Relaxed crystal structures

Sc3ZrO (Pm-3m), relaxed in PBEsol:
{"group": "Pm-3m", "cell": {"a": 4.463}, "sites": [["Sc", "3c", 0, 0.5, 0.5], ["Zr", "1a", 0, 0, 0], ["O", "1b", 0.5, 0.5, 0.5]]}

Ti3ZnO (Cmcm), relaxed in r2SCAN+rVV10:
{"group": "Cmcm", "cell": {"a": 3.071, "b": 10.423, "c": 8.296}, "sites": [["Ti", "4c", 0, 0.0412, 0.25], ["Ti", "8f", 0, 0.3708, 0.0388], ["Zn", "4c", 0, 0.7488, 0.25], ["O", "4a", 0, 0, 0]]}

Ti3ZnO (Pm-3m), relaxed in r2SCAN+rVV10:
{"group": "Pm-3m", "cell": {"a": 4.076}, "sites": [["Ti", "3c", 0, 0.5, 0.5], ["Zn", "1a", 0, 0, 0], ["O", "1b", 0.5, 0.5, 0.5]]}
